Relaxed structures from a DFT study of an O vacancy near the interface of Hf0.5Zr0.5O2/SiO2 on Si(001)

They can include metastable forms and reference structures, such as a clean host or a free molecule. Learned potentials proposed many of the starting structures, and made any amorphous part.

A periodic cell (H8Hf34O259Si244Zr32, charge +1, net moment 1 μB), relaxed in HSE06:
577
Lattice="10.8885 10.8885 0 -10.8885 10.8885 0 1.0861 -0.355 38.0228" pbc="T T T"
O 2.838 13.623 0.142
O -2.585 8.126 0.182
Si -1.477 9.303 0.196
O -8.044 13.617 0.152
O -2.574 19.021 0.208
Si -6.877 14.75 0.292
Si 4.011 14.747 0.292
Si -1.429 20.172 0.274
Si 1.584 1.732 0.427
Si 1.942 7.107 0.364
Si -6.815 9.395 0.429
Si 4.085 9.392 0.413
Si 1.585 12.623 0.421
Si 1.981 17.942 0.4
Si -3.709 7.003 0.49
Si -3.681 17.873 0.501
Si -1.724 3.582 0.621
Si 7.492 12.7 0.598
Si -3.392 12.759 0.674
Si -1.712 14.507 0.662
Si 0.208 8.216 1.53
Si -8.074 10.954 1.634
Si 2.819 10.952 1.619
Si 0.23 19.054 1.567
Si 2.983 5.492 1.682
Si -5.276 8.212 1.748
Si 5.62 8.203 1.733
Si -2.421 10.928 1.715
Si 8.47 10.917 1.724
Si -5.249 13.718 1.712
Si 5.653 13.685 1.669
Si 3.016 16.356 1.732
Si -2.602 5.402 1.781
Si -2.587 16.311 1.839
Si 0.09 2.775 1.857
Si 0.105 13.668 1.863
Si -1.131 6.831 2.972
Si -9.373 9.55 3.013
Si -3.867 9.587 3.046
Si 1.505 9.57 3.001
Si 7.016 9.582 3.045
Si -6.639 12.285 2.997
Si 4.257 12.279 2.983
Si -1.11 17.711 3.024
Si 1.544 4.181 3.058
Si -6.558 6.813 3.133
Si 4.313 6.817 3.105
Si 1.554 15.058 3.085
Si -1.118 1.308 3.196
Si -3.982 4.131 3.157
Si -1.107 12.196 3.193
Si -3.982 15.038 3.191
Si -2.553 2.73 4.433
Si 2.906 2.765 4.383
Si 0.192 5.519 4.419
Si -7.987 8.206 4.393
Si -2.5 8.185 4.372
Si 2.89 8.208 4.373
Si -5.27 10.934 4.388
Si 5.617 10.93 4.384
Si -2.552 13.614 4.437
Si 2.92 13.64 4.388
Si -2.501 19.078 4.383
Si -5.255 5.487 4.543
Si 5.611 5.504 4.546
Si -10.646 10.857 4.504
Si 0.245 10.862 4.51
Si 0.205 16.393 4.452
Si 1.59 1.395 5.793
Si -1.17 4.118 5.763
Si 4.234 4.102 5.807
Si -3.842 6.855 5.809
Si 1.549 6.864 5.771
Si 7.036 6.862 5.811
Si -1.165 9.515 5.797
Si 9.722 9.519 5.803
Si -6.612 9.56 5.764
Si 4.267 9.56 5.755
Si -3.917 12.27 5.782
Si 1.596 12.281 5.8
Si 6.969 12.271 5.777
Si -1.168 14.995 5.776
Si 4.244 14.985 5.808
Si 1.56 17.749 5.788
Si 0.197 2.754 7.13
Si 2.89 5.494 7.134
Si -5.238 8.21 7.142
Si 5.643 8.216 7.142
Si -2.537 10.904 7.116
Si 8.35 10.909 7.117
Si -5.264 13.637 7.139
Si 0.201 13.637 7.139
Si 5.628 13.634 7.143
Si 2.902 16.377 7.141
Si -2.506 5.468 7.165
Si 0.195 8.176 7.165
Si -7.948 10.927 7.16
Si 2.942 10.922 7.164
Si -2.513 16.355 7.162
Si 0.195 19.065 7.168
Si -1.185 1.385 8.475
Si -3.897 4.099 8.499
Si 1.547 4.136 8.491
Si -6.602 6.826 8.494
Si -1.154 6.825 8.538
Si 4.279 6.829 8.49
Si -9.327 9.548 8.498
Si 1.561 9.545 8.5
Si -3.87 9.565 8.505
Si 7.013 9.569 8.504
Si -6.584 12.285 8.525
Si -1.183 12.267 8.478
Si 4.305 12.283 8.527
Si -3.9 14.988 8.499
Si 1.551 15.022 8.495
Si -1.157 17.711 8.536
Si 2.943 2.804 9.836
Si 0.159 10.885 9.83
Si 11.046 10.889 9.825
Si 2.943 13.689 9.84
Si -5.249 5.463 9.863
Si 0.201 5.461 9.89
Si 5.636 5.465 9.86
Si -7.945 8.199 9.86
Si -2.53 8.195 9.88
Si 2.942 8.199 9.862
Si 8.354 8.195 9.878
Si -5.203 10.93 9.873
Si 5.685 10.931 9.877
Si -2.55 13.614 9.857
Si 8.339 13.616 9.859
Si 0.199 16.349 9.889
Si 1.553 1.397 11.07
Si 1.552 12.283 11.075
Si -1.21 4.103 11.199
Si -3.907 6.833 11.22
Si 1.578 6.839 11.222
Si 6.978 6.832 11.22
Si -6.539 9.547 11.2
Si 4.348 9.549 11.203
Si -1.211 14.989 11.2
Si 1.577 17.727 11.22
Si 4.307 4.123 11.271
Si -1.19 9.556 11.267
Si 9.696 9.557 11.262
Si -3.869 12.264 11.29
Si 7.02 12.265 11.292
Si 4.308 15.01 11.273
Si 0.168 2.67 12.433
Si -7.929 10.99 12.396
Si 2.959 10.989 12.403
Si 0.166 13.558 12.437
Si -2.557 5.482 12.575
Si 2.959 5.534 12.608
Si -5.211 8.194 12.638
Si 0.213 8.192 12.581
Si 5.677 8.195 12.639
Si -2.56 16.368 12.577
Si 2.958 16.422 12.609
Si 0.211 19.08 12.577
Si -2.564 10.867 12.701
Si 8.325 10.867 12.7
Si -5.219 13.637 12.659
Si 5.669 13.637 12.661
Si 1.526 4.058 13.706
Si -9.226 9.622 13.739
Si 1.663 9.621 13.747
Si 1.525 14.947 13.71
Si -1.164 6.834 13.931
Si -6.617 12.217 13.922
Si -1.107 12.225 13.933
Si 4.272 12.218 13.927
Si 9.783 12.227 13.928
Si -1.165 17.722 13.931
Si -3.882 15.025 14.031
Si 7.008 15.029 14.025
Si -6.637 6.931 14.055
Si 4.249 6.935 14.055
Si -3.887 9.494 14.155
Si 7.002 9.494 14.156
Si 2.619 2.535 15.064
Si 0.041 5.197 15.063
Si 2.619 13.424 15.07
Si 0.036 16.083 15.066
Si 0.561 0.202 15.162
Si -2.167 2.986 15.186
Si -7.611 8.791 15.209
Si 3.277 8.793 15.218
Si -5.796 10.419 15.225
Si 5.093 10.419 15.229
Si 0.56 11.09 15.168
Si -2.17 13.868 15.197
Si -5.033 5.779 15.326
Si 5.853 5.782 15.323
Si -2.647 7.861 15.475
Si 8.242 7.861 15.477
O 1.559 1.415 15.602
O 1.558 12.304 15.603
O -1.052 4.102 15.664
O -1.057 14.989 15.669
O -3.829 6.784 15.771
O 7.06 6.782 15.77
H 0.826 5.82 16.149
H 0.819 16.708 16.154
O 3.053 3.346 16.403
O 3.052 14.228 16.413
O -2.715 13.1 16.534
O 8.167 13.112 16.52
O 0.326 10.271 16.572
H -5.523 10.849 16.626
H 5.37 10.849 16.63
O 0.323 21.155 16.561
O 5.136 5.416 16.739
O 2.498 8.673 16.688
O 5.148 16.29 16.743
O 2.497 19.556 16.677
O -1.975 8.109 16.963
O -1.978 18.995 16.968
Si 1.298 9.384 17.54
Si 1.297 20.268 17.527
O -4.409 14.445 17.931
Si 2.594 3.405 17.951
O -0.836 5.944 18.006
Si -3.019 13.623 18.033
Si 7.876 13.621 18.025
Si 2.591 14.29 17.961
O 6.477 14.431 17.957
O -0.843 16.831 18.014
O 1.077 4.01 18.079
Si 5.322 4.66 18.143
O 1.074 14.897 18.084
Si -1.09 7.532 18.205
O 0.344 8.276 18.228
Si 5.324 15.542 18.153
Si -1.088 18.42 18.208
O 0.348 19.16 18.22
O -1.654 3.506 18.497
O -1.658 14.392 18.507
O 3.831 4.222 18.636
Si -0.376 4.521 18.645
O -8.224 12.81 18.562
O 2.661 12.812 18.582
O 3.829 15.111 18.642
O -8.905 10.277 18.685
O 1.985 10.278 18.701
Si -0.379 15.408 18.651
O -3.407 12.42 19.015
O 7.52 12.394 18.987
O -4.946 5.578 19.332
O 5.944 5.58 19.324
Si -8.812 11.664 19.513
Si 2.07 11.665 19.533
O -1.855 7.762 19.647
O -1.838 18.665 19.656
O 0.577 1.267 19.909
O 0.562 12.151 19.91
O -4.231 10.111 20.025
O 6.686 10.097 19.999
O -0.156 4.75 20.223
O -0.156 15.639 20.228
Si 7.561 11.449 20.28
Si -3.357 11.464 20.303
O 9.148 11.138 20.5
O -1.767 11.152 20.498
Si -4.494 5.212 20.844
Si -4.495 16.099 20.836
O -7.931 11.498 20.854
O 2.938 11.508 20.882
Si -0.472 1.031 21.088
O -3.045 4.574 21.126
Si -0.491 11.92 21.085
O -3.046 15.463 21.121
Si -1.664 8.002 21.243
Hf -4.869 8.81 21.343
Hf 6.028 8.81 21.316
Si -1.66 18.898 21.254
O -4.511 6.681 21.549
O 6.379 6.681 21.538
O -5.582 15.062 21.481
O 5.311 15.065 21.497
O -0.488 8.958 21.611
O 3.284 5.776 21.709
O -3.814 12.124 21.697
O 7.092 12.121 21.663
O -0.489 19.847 21.655
Zr -1.14 4.481 21.842
Zr -1.144 15.372 21.844
O 3.29 16.668 21.751
O -0.827 2.415 21.925
O -0.837 13.307 21.925
O 4.186 8.249 21.962
O -6.71 8.254 21.972
O -1.532 6.602 22.107
O -3.005 8.578 22.061
O 7.878 8.583 22.057
O -1.537 17.491 22.107
O 2.877 3.164 22.193
Si 3.913 4.383 22.233
O 1.589 7.709 22.187
O 2.88 14.064 22.228
O 1.591 18.596 22.233
Si 3.927 15.274 22.266
O 0.203 0.296 22.369
Si 3.049 7.197 22.423
O 0.17 11.179 22.369
Si 3.056 18.091 22.458
O 5.463 10.263 22.61
O -5.406 10.243 22.659
Hf 3.154 11.946 22.795
Hf -7.744 11.953 22.759
O 0.422 4.797 23.196
Zr 0.72 9.236 23.151
O 0.419 15.696 23.193
Zr 0.731 20.136 23.182
O -8.255 10.005 23.329
O 2.615 9.983 23.309
Zr -3.28 6.645 23.378
Zr -3.284 17.524 23.372
Hf -4.28 11.743 23.592
Hf 6.61 11.755 23.554
O -6.008 12.774 23.63
O 4.911 12.822 23.599
O 1.624 1.836 23.767
O 1.612 12.724 23.763
O 3.867 4.6 23.89
O -4.392 5.028 23.907
O 3.881 15.491 23.924
O -4.395 15.9 23.884
Hf -0.42 1.561 23.979
O -2.006 4.876 23.982
Hf -0.43 12.456 23.97
O 8.441 12.872 24.044
O -2.009 15.771 23.988
O 3.364 7.202 24.095
O -4.98 7.611 24.138
O 5.902 7.601 24.121
O -2.456 12.877 24.058
O 3.374 18.105 24.13
Hf 1.877 3.836 24.229
Zr -6.423 9.216 24.213
Zr 4.475 9.199 24.155
Hf 1.872 14.73 24.221
O 0.605 7.825 24.707
Zr -0.44 6.022 24.792
O 10.67 10.645 24.792
O -0.233 10.652 24.782
Zr -0.436 16.925 24.787
O -2.145 18.336 24.841
O 0.609 18.739 24.752
O -2.142 7.438 24.852
O 6.269 10.167 24.928
Hf 5.062 5.912 25.048
O -4.629 10.16 24.995
O 3.74 11.223 25.112
Zr -3.357 14.51 25.094
Zr 7.542 14.508 25.083
Hf 5.072 16.822 25.076
O -7.147 11.18 25.222
O 0.141 3.065 25.312
O 0.138 13.967 25.305
O 1.406 5.48 25.51
O 1.409 16.374 25.513
O -4.296 12.582 25.579
O 6.598 12.583 25.561
Zr -6.336 13.051 25.792
Zr 4.564 13.097 25.753
O 2.731 13.906 25.948
O 2.733 3.01 25.954
Hf 2.182 7.319 26.046
O -5.284 14.903 25.997
O 5.62 14.913 26.014
O -7.152 8.752 26.129
O 3.727 8.775 26.066
Hf 2.175 18.203 26.099
O -4.168 6.28 26.433
O 6.724 6.263 26.396
O 3.783 6.033 26.574
O 8.662 9.74 26.581
O -2.228 9.758 26.575
O 3.788 16.924 26.609
O -1.088 5.982 26.68
O -1.087 16.883 26.666
Hf 8.326 7.573 26.844
Hf 10.579 10.43 26.839
Hf -0.329 10.469 26.82
Zr 6.872 10.63 26.793
O 1.51 0.76 26.947
Hf -2.553 7.579 26.862
O 1.286 9.125 26.909
Zr 3.058 10.482 26.944
Zr -4.027 10.616 26.859
O 1.492 11.676 26.92
O -2.871 3.748 26.987
O -2.885 14.635 27.004
O 1.314 20 26.983
O -0.919 1.452 27.109
Zr -7.822 10.437 27.05
O -0.918 12.376 27.126
Hf 0.962 2.697 27.212
Hf 0.959 13.617 27.198
O 4.727 11.792 27.39
O -6.122 11.77 27.455
O 6.547 8.81 27.631
O -4.215 8.785 27.755
Zr -4.364 4.906 27.982
Zr -4.371 15.813 27.966
O 1.932 6.876 28.091
O -0.904 7.899 28.126
O 1.912 17.756 28.143
O -0.908 18.793 28.117
O -3.562 12.029 28.239
O 7.29 12.014 28.229
O -0.475 3.9 28.266
O -0.465 14.81 28.273
O 2.275 3.743 28.393
Hf 8.901 13.37 28.446
O 2.272 14.66 28.395
Hf -1.976 13.404 28.477
O -5.948 14.55 28.541
O 4.929 14.553 28.544
Zr 3.372 5.461 28.563
Zr 3.381 16.369 28.587
O -2.851 17.054 28.626
O -2.844 6.187 28.677
Hf -0.911 5.836 28.819
Hf -0.918 16.743 28.822
O 5.21 6.407 28.928
O 2.813 9.687 28.916
O -0.248 10.319 28.915
O 10.627 10.321 28.926
O -5.635 6.366 28.997
Zr 0.866 8.514 28.991
O -8.137 9.733 29.075
Zr 0.819 19.39 29.088
Zr 5.611 12.749 29.257
Zr -5.232 12.771 29.267
O 0.928 1.846 29.429
O 0.933 12.749 29.432
Hf -5.067 8.27 29.517
Hf 5.779 8.345 29.458
O -3.571 14.312 29.522
O 7.317 14.321 29.475
O 5.401 10.46 29.714
O -5.363 10.434 29.765
O -7.096 12.363 29.985
O 3.737 12.375 29.95
O 0.26 6.907 30.163
O 0.17 17.789 30.215
Hf 2.379 2.913 30.272
O 9.263 12.729 30.337
Hf 2.372 13.843 30.273
O -1.61 12.722 30.359
O 2.907 5.058 30.455
O 7.375 8.24 30.475
O 2.883 15.978 30.471
Hf 3.593 10.348 30.584
Hf -7.156 10.356 30.637
Zr 0.03 11.371 30.634
Zr 10.893 11.347 30.66
O -1.299 4.614 30.827
O -1.359 15.483 30.838
O 0.985 9.335 30.913
O 4.425 8.475 30.99
O 0.785 20.212 31.003
O -6.283 8.492 31.132
O 5.847 13.354 31.325
O -5.007 13.33 31.356
Zr -2.957 14.037 31.53
Zr 7.939 14.089 31.463
O 1.966 0.835 31.663
O 1.091 3.602 31.746
O 2 11.713 31.671
O 1.049 14.527 31.74
Si -0.258 4.442 32.035
Si 7.693 8.398 32.045
Si -0.322 15.333 32.047
O 3.537 3.326 32.146
O -3.835 4.871 32.135
O -1.607 7.546 32.139
Hf 0.411 7.769 32.084
O 3.504 14.247 32.139
O -3.811 15.752 32.214
Hf 0.219 18.713 32.241
O 2.445 7.171 32.315
O 2.363 18.082 32.343
O -1.76 18.679 32.319
O 9.88 10.996 32.377
O -0.86 11.055 32.408
O 7.471 9.933 32.473
Zr 2.574 5.121 32.556
Si -6.04 13.421 32.607
Si 4.831 13.467 32.592
Zr 2.479 16.034 32.552
O 0.435 5.75 32.665
O -3.079 12.4 32.693
O 7.814 12.587 32.722
O 0.329 16.649 32.705
O 6.477 7.565 32.837
O -7.732 9.813 32.784
O 3.223 9.82 32.799
Hf 4.094 7.944 33.034
O -2.982 9.638 33.013
Si 8.421 11.133 33.039
O -6.629 11.939 32.955
O 4.271 11.995 33.002
O 4.746 16.878 33.009
O 4.741 5.923 33.093
O -4.116 7.423 33.109
Hf -6.916 7.942 33.082
Si -8.169 11.346 33.064
Si 2.763 11.349 33.08
O -1.081 3.596 33.183
Si -4.532 5.807 33.206
Si 6.395 5.909 33.202
Si -2.638 8.095 33.191
Si -2.262 11.108 33.182
O -1.125 14.433 33.18
O 0.107 8.797 33.838
O -5.445 14.143 33.938
O 5.404 14.22 33.924
O 0.292 19.597 34.019
O 1.908 0.801 34.38
O 1.922 11.679 34.386
O 2.407 5.215 34.515
O 2.44 16.124 34.512
O -3.795 5.51 34.646
O -3.676 16.747 34.609
O 8.292 11.005 34.665
Si -0.877 3.463 34.833
O -1.931 7.511 34.83
O -2.317 11.147 34.812
Si -0.895 14.385 34.849
O 3.298 7.667 34.863
O 3.396 18.519 34.955
O 0.637 2.905 35.194
O 0.608 13.772 35.189
Si -0.233 8.213 35.265
O -1.18 15.895 35.325
O 3.5 2.507 35.418
O -1.238 4.976 35.353
O 3.476 13.432 35.42
O 8.797 13.46 35.373
O -2.162 13.598 35.442
O -1.648 18.412 35.359
Si 1.963 1.946 35.536
Si -2.509 5.968 35.487
Si 2.324 6.509 35.471
Si 1.951 12.838 35.532
Si -5.763 13.652 35.474
Si 5.1 13.704 35.461
Si -0.14 19.055 35.465
O 0.749 6.995 35.584
O -4.651 12.446 35.613
O 6.21 12.501 35.594
Si -2.377 16.985 35.568
Si 2.419 17.358 35.561
Si 7.821 12.182 35.661
Si -3.023 12.256 35.741
O 0.916 17.887 35.833
O -0.282 9.188 36.556
O -5.452 14.673 36.705
O 5.419 14.707 36.709
O -0.069 20.136 36.703
O 1.874 1.252 36.993
O 2.644 6.032 36.981
O -3.008 6.153 36.988
O 1.868 12.136 36.989
O 2.835 16.788 37.022
O -2.984 16.877 37.068
H -5.09 9.607 37.233
H 5.812 9.621 37.227
O 8.142 11.728 37.163
O -2.747 11.795 37.242
H -0.173 3.644 37.305
H -0.192 14.556 37.332
O 4.091 7.906 37.939
O -6.806 7.9 37.983
